Relaxed structures from a DFT study of Tl on Ga's site at the coherent twin boundary on (111) in GaSb (F-43m)

They can include metastable forms and reference structures, such as a clean host or a free molecule. Learned potentials proposed many of the starting structures, and made any amorphous part.

A guest at one site (Ga119Sb120Tl), relaxed in r2SCAN:
240
Lattice="13.009 -7.5107 0 0 15.0215 0 0 0 35.4334" pbc="T T T"
Sb 6.501 -3.754 2.635
Sb 10.822 -3.744 2.608
Sb 0 -0.001 2.638
Sb 4.338 0 2.638
Sb 8.67 0.003 2.635
Sb 2.169 3.757 2.638
Sb 6.524 3.767 2.608
Sb 10.845 3.757 2.634
Sb -0.001 7.507 2.635
Sb 4.338 7.507 2.635
Sb 8.676 7.514 2.635
Sb 2.168 11.244 2.608
Ga 8.669 -5.004 3.518
Ga 12.986 -4.993 3.485
Ga 6.506 -1.252 3.523
Ga 10.838 -1.249 3.518
Ga 4.361 2.518 3.485
Ga 8.678 2.507 3.518
Ga 2.169 6.26 3.523
Ga 6.51 6.262 3.518
Ga 10.842 6.259 3.523
Ga 0.001 10.01 3.518
Ga 4.337 10.01 3.518
Ga 2.169 13.742 3.485
Sb 12.872 -4.928 6.121
Sb 4.472 2.582 6.121
Sb 2.168 13.612 6.121
Sb 6.498 -1.248 6.178
Sb 10.818 -1.234 6.173
Sb 8.7 2.514 6.173
Sb 13.004 2.474 6.173
Sb 2.169 6.251 6.178
Sb 6.528 6.278 6.173
Sb 10.848 6.263 6.178
Sb 4.341 9.985 6.173
Sb 8.645 10.025 6.173
Ga 8.665 -2.499 7.068
Ga 12.983 -2.468 7.067
Tl 2.168 1.252 7.075
Ga 6.55 1.258 7.067
Ga 10.841 1.252 7.069
Ga 4.365 5.043 7.067
Ga 8.682 5.013 7.068
Ga 12.993 4.965 7.067
Ga 2.168 8.753 7.068
Ga 6.505 8.763 7.069
Ga 10.797 8.769 7.066
Ga 4.355 12.477 7.067
Sb 10.84 -6.258 9.74
Sb 8.672 -2.504 9.74
Sb 13.007 -2.505 9.74
Sb 6.504 1.253 9.74
Sb 10.84 1.251 9.742
Sb 4.337 5.006 9.74
Sb 8.672 5.007 9.74
Sb 2.168 8.762 9.74
Sb 6.504 8.762 9.742
Sb 0 12.517 9.741
Sb 4.334 12.517 9.741
Sb 2.167 1.251 9.914
Ga 8.672 -5.008 10.631
Ga 6.503 -1.253 10.629
Ga 10.84 -1.253 10.631
Ga 8.671 2.503 10.631
Ga 2.167 6.258 10.628
Ga 6.503 6.258 10.631
Ga 10.839 6.258 10.628
Ga -0.001 10.014 10.631
Ga 4.335 10.014 10.631
Ga 12.985 -4.995 10.67
Ga 4.358 2.516 10.67
Ga 2.167 13.743 10.67
Sb 8.671 -5.005 13.284
Sb 12.993 -4.998 13.315
Sb 6.504 -1.251 13.281
Sb 10.838 -1.252 13.284
Sb 4.352 2.513 13.314
Sb 8.674 2.506 13.284
Sb 2.168 6.258 13.281
Sb 6.507 6.259 13.284
Sb 10.842 6.259 13.281
Sb 0.001 10.012 13.284
Sb 4.335 10.012 13.284
Sb 2.168 13.751 13.315
Ga 10.827 -3.748 14.187
Ga 4.338 -0.001 14.173
Ga 8.671 0.001 14.166
Ga 13.008 -0.002 14.166
Ga 2.168 3.757 14.173
Ga 6.517 3.763 14.187
Ga 10.843 3.755 14.166
Ga 4.337 7.508 14.166
Ga 8.674 7.512 14.166
Ga 13.007 7.509 14.173
Ga 2.168 11.25 14.187
Ga 6.502 11.266 14.166
Sb 6.504 -3.755 16.821
Sb 10.834 -3.752 16.836
Sb 4.338 -0.001 16.826
Sb 8.672 0 16.821
Sb 2.168 3.757 16.826
Sb 6.511 3.759 16.836
Sb 10.842 3.756 16.821
Sb 0 7.51 16.821
Sb 4.336 7.51 16.821
Sb 8.673 7.511 16.821
Sb 13.007 7.51 16.826
Sb 2.168 11.258 16.836
Ga 10.839 -6.259 17.709
Ga 8.666 -2.501 17.713
Ga 13.007 -2.503 17.709
Ga 2.168 1.251 17.706
Ga 6.505 1.252 17.709
Ga 10.84 1.251 17.705
Ga 4.337 5.008 17.709
Ga 8.678 5.01 17.713
Ga 2.168 8.755 17.713
Ga 6.504 8.762 17.705
Ga -0.001 12.516 17.709
Ga 4.336 12.516 17.709
Sb 10.84 -6.259 20.362
Sb 4.337 -2.504 20.362
Sb 8.67 -2.502 20.365
Sb 2.168 1.252 20.36
Sb 6.505 1.251 20.362
Sb 10.841 1.252 20.359
Sb 0 5.008 20.362
Sb 4.336 5.008 20.362
Sb 8.676 5.009 20.365
Sb 2.168 8.759 20.365
Sb 6.504 8.762 20.359
Sb -0.001 12.517 20.363
Ga 8.671 -5.007 21.244
Ga 2.168 -1.252 21.243
Ga 6.502 -1.251 21.248
Ga 10.84 -1.252 21.244
Ga -0.001 2.503 21.243
Ga 4.336 2.503 21.243
Ga 8.673 2.503 21.244
Ga 2.168 6.257 21.248
Ga 6.505 6.259 21.244
Ga 10.842 6.259 21.248
Ga -0.001 10.013 21.244
Ga 4.336 10.013 21.244
Sb 8.673 -5.007 23.896
Sb 2.168 -1.252 23.895
Sb 6.504 -1.251 23.899
Sb 10.841 -1.252 23.896
Sb 0 2.504 23.895
Sb 4.337 2.504 23.895
Sb 8.673 2.504 23.896
Sb 2.168 6.258 23.899
Sb 6.505 6.259 23.896
Sb 10.842 6.259 23.899
Sb 0 10.014 23.896
Sb 4.337 10.014 23.896
Ga 6.504 -3.756 24.784
Ga 10.84 -3.756 24.783
Ga 0.001 0 24.783
Ga 4.335 0 24.783
Ga 8.672 0 24.784
Ga 2.168 3.754 24.783
Ga 6.504 3.755 24.783
Ga 10.841 3.755 24.784
Ga -0.001 7.51 24.783
Ga 4.336 7.51 24.784
Ga 8.672 7.511 24.784
Ga 2.168 11.266 24.783
Sb 6.506 -3.755 27.454
Sb 10.842 -3.755 27.455
Sb 0.002 0.001 27.453
Sb 4.336 0.001 27.453
Sb 8.674 0.001 27.454
Sb 2.169 3.754 27.453
Sb 6.505 3.756 27.455
Sb 10.842 3.755 27.454
Sb 0.001 7.511 27.454
Sb 4.338 7.511 27.454
Sb 8.673 7.511 27.454
Sb 2.169 11.267 27.455
Ga 8.674 -5.007 28.341
Ga 2.17 -1.251 28.342
Ga 6.505 -1.25 28.337
Ga 10.843 -1.251 28.341
Ga 0.002 2.504 28.342
Ga 4.338 2.504 28.342
Ga 8.674 2.504 28.341
Ga 2.17 6.258 28.337
Ga 6.506 6.26 28.342
Ga 10.844 6.26 28.337
Ga 0.001 10.015 28.341
Ga 4.338 10.015 28.342
Sb 8.673 -5.007 30.992
Sb 2.169 -1.251 30.992
Sb 6.502 -1.25 30.986
Sb 10.841 -1.252 30.992
Sb 0.001 2.503 30.992
Sb 4.336 2.503 30.992
Sb 8.673 2.504 30.992
Sb 2.169 6.256 30.986
Sb 6.505 6.259 30.992
Sb 10.844 6.261 30.986
Sb 0 10.014 30.992
Sb 4.337 10.014 30.992
Ga 10.842 -6.259 31.873
Ga 4.337 -2.503 31.873
Ga 8.669 -2.501 31.868
Ga 2.169 1.252 31.877
Ga 6.505 1.252 31.873
Ga 10.842 1.252 31.876
Ga 0.001 5.007 31.873
Ga 4.337 5.007 31.873
Ga 8.678 5.01 31.868
Ga 2.169 8.758 31.868
Ga 6.506 8.763 31.876
Ga 0.001 12.519 31.873
Sb 10.842 -6.258 34.527
Sb 4.335 -2.503 34.527
Sb 8.663 -2.498 34.519
Sb 2.169 1.252 34.532
Sb 6.504 1.253 34.527
Sb 10.841 1.252 34.531
Sb 0 5.006 34.527
Sb 4.337 5.006 34.527
Sb 8.683 5.013 34.519
Sb 2.169 8.751 34.519
Sb 6.505 8.763 34.531
Sb 0.002 12.518 34.527
Ga 6.502 -3.754 35.413
Ga 10.83 -3.748 35.393
Ga 0.001 0 35.416
Ga 4.338 0 35.416
Ga 8.672 0.003 35.413
Ga 2.169 3.756 35.416
Ga 6.517 3.762 35.393
Ga 10.845 3.756 35.413
Ga 0 7.508 35.413
Ga 4.338 7.508 35.413
Ga 8.676 7.513 35.413
Ga 2.169 11.253 35.393

A guest at one site (Ga119Sb120Tl), relaxed in r2SCAN:
240
Lattice="13.009 -7.5107 0 0 15.0215 0 0 0 35.4334" pbc="T T T"
Sb 10.837 -3.752 2.627
Sb 0.001 0 2.633
Sb 4.337 0.002 2.639
Sb 8.672 0 2.633
Sb 13.004 0.002 2.627
Sb 2.171 3.754 2.639
Sb 6.503 3.754 2.639
Sb 10.846 3.759 2.627
Sb 4.337 7.51 2.633
Sb 8.678 7.513 2.627
Sb 2.169 11.26 2.627
Sb 6.504 11.26 2.627
Ga 8.674 -5.007 3.515
Ga 13.003 -5.003 3.507
Ga 6.505 -1.26 3.507
Ga 10.84 -1.251 3.518
Ga 4.337 2.504 3.54
Ga 8.68 2.508 3.507
Ga 2.162 6.263 3.507
Ga 6.512 6.263 3.507
Ga 10.843 6.26 3.518
Ga 0.001 10.014 3.515
Ga 4.337 10.013 3.518
Ga 2.169 13.762 3.507
Sb 8.673 -5.008 6.167
Sb 12.996 -5.003 6.156
Sb 6.507 -1.266 6.156
Sb 10.841 -1.252 6.172
Sb 4.337 2.503 6.199
Sb 8.686 2.508 6.156
Sb 2.158 6.267 6.156
Sb 6.515 6.267 6.156
Sb 10.841 6.259 6.172
Sb 0 10.014 6.167
Sb 4.337 10.014 6.172
Sb 2.166 13.756 6.156
Ga 2.145 1.238 7.027
Ga 6.53 1.238 7.027
Ga 4.337 5.035 7.027
Ga 4.337 -2.503 7.059
Ga 8.676 -2.507 7.062
Ga 10.846 1.251 7.062
Ga 0.001 5.007 7.059
Ga 8.673 5.007 7.059
Ga 13.008 5.004 7.062
Ga 2.167 8.766 7.062
Ga 6.507 8.766 7.062
Ga 10.837 8.762 7.062
Sb 4.335 -2.498 9.733
Sb 8.693 -2.524 9.735
Sb 2.031 1.172 9.681
Sb 6.641 1.172 9.681
Sb 10.868 1.243 9.735
Sb 0.005 5.003 9.733
Sb 8.666 5.003 9.733
Sb 12.988 4.987 9.735
Sb 4.336 5.166 9.681
Sb 2.161 8.789 9.735
Sb 6.512 8.79 9.735
Sb 10.813 8.754 9.736
Ga 8.672 -5.008 10.633
Ga 12.965 -5.011 10.626
Ga 6.526 -1.29 10.627
Ga 10.847 -1.257 10.625
Tl 4.336 2.503 10.635
Ga 8.715 2.5 10.627
Ga 2.147 6.296 10.627
Ga 6.523 6.297 10.627
Ga 10.832 6.254 10.625
Ga -0.001 10.013 10.633
Ga 4.336 10.021 10.625
Ga 2.143 13.732 10.626
Sb 8.673 -5.008 13.285
Sb 2.167 -1.252 13.281
Sb 6.506 -1.251 13.281
Sb 10.844 -1.254 13.278
Sb 0 2.502 13.281
Sb 8.673 2.502 13.281
Sb 2.17 6.26 13.281
Sb 6.503 6.26 13.281
Sb 10.838 6.257 13.278
Sb 0 10.014 13.285
Sb 4.336 10.017 13.278
Sb 4.336 2.503 13.457
Ga 6.504 -3.755 14.167
Ga 10.842 -3.756 14.167
Ga 4.336 -0.029 14.206
Ga 8.675 -0.002 14.165
Ga 2.143 3.769 14.206
Ga 6.529 3.769 14.206
Ga 10.839 3.754 14.167
Ga 0.001 7.509 14.167
Ga 4.336 7.514 14.165
Ga 8.671 7.509 14.167
Ga 13.006 7.508 14.165
Ga 2.168 11.267 14.167
Sb 10.84 -3.754 16.823
Sb -0.001 -0.001 16.821
Sb 8.673 0 16.821
Sb 13.007 0 16.823
Sb 10.842 3.757 16.823
Sb 4.336 7.511 16.821
Sb 8.675 7.51 16.824
Sb 2.169 11.264 16.823
Sb 6.503 11.264 16.823
Sb 4.336 -0.019 16.853
Sb 2.152 3.765 16.853
Sb 6.521 3.765 16.853
Ga 10.841 -6.258 17.706
Ga 8.67 -2.504 17.706
Ga 12.995 -2.496 17.728
Ga 2.165 1.25 17.711
Ga 6.506 1.25 17.711
Ga 10.84 1.253 17.706
Ga 4.336 5.009 17.711
Ga 8.685 5.014 17.728
Ga 2.166 8.761 17.706
Ga 6.505 8.761 17.706
Ga 0.001 12.517 17.706
Ga 4.336 12.502 17.728
Sb 10.841 -6.258 20.362
Sb 8.672 -2.503 20.361
Sb 13.002 -2.5 20.377
Sb 2.166 1.251 20.365
Sb 6.506 1.251 20.365
Sb 10.84 1.252 20.362
Sb 4.336 5.009 20.365
Sb 8.679 5.011 20.377
Sb 2.168 8.762 20.361
Sb 6.504 8.762 20.362
Sb 0 12.518 20.361
Sb 4.336 12.51 20.377
Ga 8.672 -5.007 21.245
Ga 13.007 -5.008 21.248
Ga 6.504 -1.253 21.248
Ga 4.336 2.503 21.244
Ga 8.673 2.503 21.248
Ga 2.167 6.26 21.248
Ga 6.504 6.26 21.248
Ga -0.001 10.014 21.245
Ga 2.167 13.768 21.248
Ga 10.834 -1.249 21.253
Ga 10.846 6.262 21.253
Ga 4.336 10.007 21.253
Sb 8.673 -5.007 23.897
Sb 2.167 -1.252 23.9
Sb 6.505 -1.252 23.9
Sb 10.838 -1.25 23.903
Sb -0.001 2.503 23.9
Sb 4.336 2.504 23.897
Sb 8.673 2.503 23.9
Sb 2.168 6.26 23.9
Sb 6.504 6.26 23.9
Sb 10.844 6.261 23.903
Sb 0 10.014 23.897
Sb 4.336 10.011 23.903
Ga 6.504 -3.756 24.786
Ga 10.84 -3.755 24.786
Ga 0.001 0.001 24.791
Ga 4.336 0 24.785
Ga 8.67 0.001 24.791
Ga 2.167 3.755 24.785
Ga 6.504 3.755 24.785
Ga 10.841 3.755 24.786
Ga -0.001 7.511 24.786
Ga 4.336 7.509 24.791
Ga 8.672 7.511 24.786
Ga 2.167 11.265 24.786
Sb 6.505 -3.755 27.457
Sb 10.841 -3.755 27.457
Sb 0.001 0.001 27.46
Sb 4.337 0.001 27.456
Sb 8.673 0.001 27.46
Sb 2.169 3.756 27.456
Sb 6.504 3.756 27.456
Sb 10.841 3.756 27.457
Sb 0.001 7.512 27.457
Sb 4.337 7.511 27.46
Sb 8.673 7.512 27.457
Sb 2.168 11.267 27.457
Ga 8.674 -5.006 28.344
Ga 2.17 -1.251 28.344
Ga 6.504 -1.251 28.344
Ga 10.842 -1.251 28.344
Ga 0.002 2.505 28.344
Ga 4.337 2.505 28.344
Ga 8.673 2.505 28.344
Ga 2.169 6.259 28.344
Ga 6.506 6.259 28.344
Ga 10.841 6.26 28.344
Ga 0.001 10.015 28.344
Ga 4.337 10.016 28.344
Sb 8.672 -5.007 30.994
Sb 2.169 -1.251 30.994
Sb 6.503 -1.251 30.994
Sb 10.841 -1.252 30.995
Sb 0.001 2.504 30.994
Sb 4.336 2.504 30.995
Sb 8.672 2.504 30.994
Sb 2.168 6.258 30.994
Sb 6.504 6.258 30.994
Sb 10.84 6.259 30.995
Sb 0 10.014 30.994
Sb 4.336 10.015 30.995
Ga 10.842 -6.258 31.874
Ga 4.337 -2.502 31.878
Ga 8.672 -2.503 31.874
Ga 2.169 1.252 31.877
Ga 6.504 1.252 31.877
Ga 10.84 1.253 31.874
Ga 0.001 5.007 31.878
Ga 4.337 5.007 31.877
Ga 8.672 5.007 31.878
Ga 2.169 8.762 31.874
Ga 6.505 8.762 31.874
Ga 0.001 12.519 31.874
Sb 10.843 -6.258 34.527
Sb 4.336 -2.502 34.532
Sb 8.671 -2.503 34.527
Sb 2.169 1.252 34.531
Sb 6.504 1.252 34.531
Sb 10.839 1.253 34.527
Sb 0.001 5.006 34.532
Sb 4.336 5.007 34.531
Sb 8.671 5.006 34.532
Sb 2.168 8.761 34.527
Sb 6.505 8.761 34.527
Sb 0.002 12.519 34.527
Ga 10.839 -3.753 35.408
Ga 0 0 35.413
Ga 4.337 0.002 35.418
Ga 8.673 0 35.413
Ga 13.007 0.001 35.409
Ga 2.171 3.755 35.418
Ga 6.503 3.755 35.418
Ga 10.844 3.757 35.408
Ga 4.337 7.511 35.413
Ga 8.676 7.512 35.409
Ga 2.169 11.264 35.408
Ga 6.505 11.264 35.409

A guest at one site (Ga119Sb120Tl), relaxed in r2SCAN:
240
Lattice="13.009 -7.5107 0 0 15.0215 0 0 0 35.4334" pbc="T T T"
Sb 10.814 -3.746 2.636
Sb 4.336 -0.159 2.581
Sb 0.005 0.003 2.639
Sb 8.669 0.003 2.639
Sb 12.988 0.017 2.636
Sb 2.031 3.834 2.58
Sb 6.642 3.835 2.58
Sb 10.868 3.765 2.636
Sb 4.337 7.506 2.639
Sb 8.695 7.529 2.636
Sb 2.163 11.238 2.636
Sb 6.509 11.239 2.636
Ga 8.673 -5.007 3.526
Ga 12.966 -5.004 3.525
Ga 6.525 -1.29 3.524
Ga 10.835 -1.248 3.527
Tl 4.337 2.504 3.518
Ga 8.717 2.507 3.525
Ga 2.145 6.295 3.524
Ga 6.53 6.296 3.525
Ga 10.849 6.263 3.527
Ga 0.001 10.014 3.526
Ga 4.337 10.007 3.527
Ga 2.149 13.73 3.525
Sb 8.673 -5.007 6.18
Sb 2.171 -1.252 6.18
Sb 6.502 -1.252 6.18
Sb 10.839 -1.251 6.181
Sb 0.001 2.506 6.18
Sb 8.671 2.506 6.18
Sb 2.167 6.256 6.18
Sb 6.506 6.256 6.18
Sb 10.843 6.26 6.181
Sb 0 10.014 6.18
Sb 4.336 10.011 6.181
Sb 4.336 2.503 6.341
Ga 10.843 -6.256 7.069
Ga 8.67 -2.503 7.07
Ga 13.007 -2.502 7.073
Ga 2.148 1.24 7.108
Ga 6.526 1.24 7.109
Ga 10.84 1.254 7.07
Ga 4.337 5.031 7.108
Ga 8.676 5.009 7.073
Ga 2.167 8.76 7.07
Ga 6.507 8.76 7.069
Ga 0.003 12.518 7.07
Ga 4.337 12.515 7.073
Sb 4.335 -2.503 9.746
Sb 8.673 -2.505 9.743
Sb 10.842 1.251 9.743
Sb 0 5.006 9.746
Sb 8.671 5.006 9.746
Sb 13.007 5.005 9.743
Sb 2.167 8.763 9.743
Sb 6.504 8.763 9.743
Sb 10.839 8.762 9.743
Sb 2.153 1.243 9.773
Sb 6.518 1.243 9.773
Sb 4.336 5.023 9.773
Ga 12.998 -5.006 10.645
Ga 6.506 -1.262 10.645
Ga 10.84 -1.253 10.631
Ga 4.335 2.503 10.629
Ga 8.681 2.505 10.645
Ga 13.008 2.503 10.631
Ga 2.16 6.265 10.645
Ga 6.51 6.265 10.645
Ga 10.839 6.258 10.631
Ga 4.335 10.014 10.631
Ga 8.671 10.013 10.631
Ga 2.164 13.759 10.645
Sb 8.673 -5.007 13.283
Sb 13.005 -5.005 13.293
Sb 6.505 -1.257 13.293
Sb 10.84 -1.252 13.284
Sb 4.336 2.503 13.283
Sb 8.677 2.506 13.293
Sb 2.164 6.261 13.293
Sb 6.509 6.261 13.293
Sb 10.841 6.259 13.284
Sb 0 10.014 13.283
Sb 4.336 10.013 13.284
Sb 2.168 13.765 13.293
Ga 10.837 -3.754 14.171
Ga -0.001 -0.001 14.169
Ga 4.336 0 14.168
Ga 8.673 -0.001 14.169
Ga 13.005 0.002 14.171
Ga 2.168 3.755 14.168
Ga 6.504 3.755 14.168
Ga 10.844 3.757 14.171
Ga 4.336 7.511 14.169
Ga 8.676 7.512 14.171
Ga 2.168 11.261 14.171
Ga 6.504 11.261 14.171
Sb 10.839 -3.754 16.824
Sb 0 0 16.823
Sb 4.336 0 16.822
Sb 8.673 0 16.823
Sb 13.007 0.001 16.824
Sb 2.168 3.755 16.822
Sb 6.504 3.755 16.822
Sb 10.843 3.756 16.824
Sb 4.336 7.511 16.822
Sb 8.674 7.512 16.824
Sb 2.168 11.264 16.824
Sb 6.505 11.264 16.824
Ga 10.841 -6.258 17.707
Ga 4.336 -2.505 17.704
Ga 8.671 -2.503 17.707
Ga 2.168 1.251 17.705
Ga 6.504 1.252 17.705
Ga 10.839 1.252 17.707
Ga -0.001 5.007 17.704
Ga 4.336 5.007 17.705
Ga 8.673 5.007 17.704
Ga 2.167 8.761 17.707
Ga 6.504 8.761 17.707
Ga 0.001 12.518 17.707
Sb 10.841 -6.259 20.36
Sb 4.336 -2.504 20.357
Sb 8.672 -2.503 20.36
Sb 2.168 1.252 20.359
Sb 6.504 1.252 20.359
Sb 10.84 1.252 20.36
Sb 0 5.007 20.357
Sb 4.336 5.007 20.358
Sb 8.673 5.007 20.357
Sb 2.168 8.762 20.36
Sb 6.505 8.762 20.36
Sb 0.001 12.518 20.36
Ga 8.672 -5.007 21.241
Ga 2.169 -1.252 21.241
Ga 6.503 -1.252 21.241
Ga 10.84 -1.252 21.241
Ga 0 2.504 21.241
Ga 4.336 2.503 21.241
Ga 8.672 2.504 21.241
Ga 2.167 6.258 21.241
Ga 6.505 6.258 21.241
Ga 10.84 6.259 21.241
Ga 0 10.014 21.241
Ga 4.336 10.014 21.241
Sb 8.673 -5.007 23.893
Sb 2.17 -1.252 23.892
Sb 6.504 -1.252 23.892
Sb 10.841 -1.252 23.893
Sb 0.001 2.505 23.892
Sb 4.337 2.504 23.893
Sb 8.673 2.505 23.892
Sb 2.168 6.258 23.892
Sb 6.506 6.258 23.892
Sb 10.841 6.259 23.893
Sb 0 10.015 23.893
Sb 4.337 10.015 23.893
Ga 6.504 -3.756 24.78
Ga 10.84 -3.756 24.78
Ga 0.001 0.001 24.776
Ga 4.336 0 24.781
Ga 8.671 0.001 24.776
Ga 2.168 3.755 24.781
Ga 6.504 3.755 24.781
Ga 10.841 3.755 24.781
Ga 0 7.511 24.78
Ga 4.336 7.509 24.776
Ga 8.672 7.511 24.78
Ga 2.168 11.266 24.781
Sb 0.004 0.002 27.445
Sb 8.671 0.002 27.445
Sb 4.337 7.508 27.445
Sb 6.506 -3.755 27.451
Sb 10.842 -3.755 27.451
Sb 4.337 0.001 27.452
Sb 2.17 3.756 27.452
Sb 6.505 3.756 27.452
Sb 10.842 3.756 27.452
Sb 0.001 7.511 27.451
Sb 8.674 7.512 27.451
Sb 2.169 11.266 27.452
Ga 8.674 -5.006 28.339
Ga 2.17 -1.25 28.337
Ga 6.506 -1.25 28.337
Ga 10.838 -1.248 28.331
Ga 0.002 2.504 28.337
Ga 4.338 2.505 28.341
Ga 8.674 2.504 28.337
Ga 2.17 6.26 28.337
Ga 6.506 6.26 28.337
Ga 10.847 6.263 28.331
Ga 0.002 10.015 28.34
Ga 4.338 10.01 28.331
Sb 8.673 -5.007 30.991
Sb 2.17 -1.252 30.988
Sb 6.504 -1.252 30.988
Sb 10.831 -1.246 30.979
Sb 0.001 2.505 30.988
Sb 4.337 2.504 30.993
Sb 8.672 2.505 30.988
Sb 2.168 6.258 30.988
Sb 6.506 6.258 30.988
Sb 10.851 6.265 30.979
Sb 0 10.014 30.991
Sb 4.337 10.003 30.979
Ga 10.844 -6.256 31.873
Ga 8.671 -2.503 31.873
Ga 12.998 -2.496 31.852
Ga 2.169 1.252 31.876
Ga 6.506 1.252 31.876
Ga 10.84 1.255 31.873
Ga 4.337 5.008 31.876
Ga 8.686 5.015 31.852
Ga 2.168 8.76 31.873
Ga 6.507 8.76 31.873
Ga 0.004 12.519 31.873
Ga 4.337 12.504 31.852
Sb 10.844 -6.256 34.528
Sb 8.669 -2.503 34.528
Sb 12.989 -2.492 34.5
Sb 2.168 1.251 34.531
Sb 6.506 1.251 34.531
Sb 10.839 1.255 34.528
Sb 4.337 5.008 34.531
Sb 8.693 5.019 34.5
Sb 2.167 8.759 34.528
Sb 6.507 8.759 34.528
Sb 0.004 12.519 34.528
Sb 4.337 12.495 34.5
Ga 10.838 -3.752 35.412
Ga 0.001 0 35.416
Ga 4.337 -0.029 35.377
Ga 8.675 0 35.416
Ga 13.006 0.002 35.412
Ga 2.144 3.77 35.377
Ga 6.531 3.77 35.377
Ga 10.846 3.758 35.412
Ga 4.338 7.512 35.416
Ga 8.678 7.513 35.412
Ga 2.169 11.262 35.412
Ga 6.505 11.262 35.413
